Relaxed crystal structures

Rh3CuAl2 (P4/mmm), relaxed in r2SCAN:
{"group": "P4/mmm", "cell": {"a": 2.967, "c": 8.883}, "sites": [["Rh", "1a", 0, 0, 0], ["Rh", "2g", 0, 0, 0.3298], ["Cu", "1d", 0.5, 0.5, 0.5], ["Al", "2h", 0.5, 0.5, 0.1726]]}

LuCo3CuB (P6/mmm), relaxed in r2SCAN:
{"group": "P6/mmm", "cell": {"a": 4.944, "c": 6.867}, "sites": [["Lu", "1a", 0, 0, 0], ["Lu", "1b", 0, 0, 0.5], ["Co", "6i", 0.5, 0, 0.2925], ["Cu", "2c", "1/3", "2/3", 0], ["B", "2d", "1/3", "2/3", 0.5]]}

CuSe6Cl2 (P-1), relaxed in r2SCAN:
{"group": "P-1", "cell": {"a": 4.284, "b": 7.717, "c": 7.977, "alpha": 67.61, "beta": 84.41, "gamma": 83.12}, "sites": [["Cu", "1a", 0, 0, 0], ["Se", "2i", 0.0489, 0.522, 0.762], ["Se", "2i", 0.164, 0.7305, 0.2776], ["Se", "2i", 0.1686, 0.2271, 0.4815], ["Cl", "2i", 0.3829, 0.8766, 0.8578]]}

CuSe6Br2 (P-1), relaxed in r2SCAN:
{"group": "P-1", "cell": {"a": 4.289, "b": 7.841, "c": 8.115, "alpha": 66.13, "beta": 87.01, "gamma": 83.23}, "sites": [["Cu", "1a", 0, 0, 0], ["Se", "2i", 0.0738, 0.5165, 0.759], ["Se", "2i", 0.152, 0.7291, 0.2797], ["Se", "2i", 0.1607, 0.2283, 0.4849], ["Br", "2i", 0.4137, 0.8587, 0.8664]]}

CsCuMnF6 (C2/c), relaxed in r2SCAN:
{"group": "C2/c", "cell": {"a": 10.23, "b": 10.511, "c": 7.042, "beta": 132.32}, "sites": [["Cs", "4e", 0, 0.37, 0.25], ["Cu", "4a", 0, 0, 0], ["Mn", "4c", 0.25, 0.25, 0], ["F", "4e", 0, 0.0698, 0.25], ["F", "4e", 0, 0.6855, 0.25], ["F", "8f", 0.1918, 0.1122, 0.1217], ["F", "8f", 0.2076, 0.1488, 0.756]]}

CuRhS4 (P21/c), relaxed in r2SCAN:
{"group": "P2_1/c", "cell": {"a": 5.847, "b": 5.709, "c": 5.707, "beta": 91.05}, "sites": [["Cu", "2a", 0, 0, 0], ["Rh", "2d", 0.5, 0, 0.5], ["S", "4e", 0.106, 0.1001, 0.3975], ["S", "4e", 0.4015, 0.61, 0.3888]]}
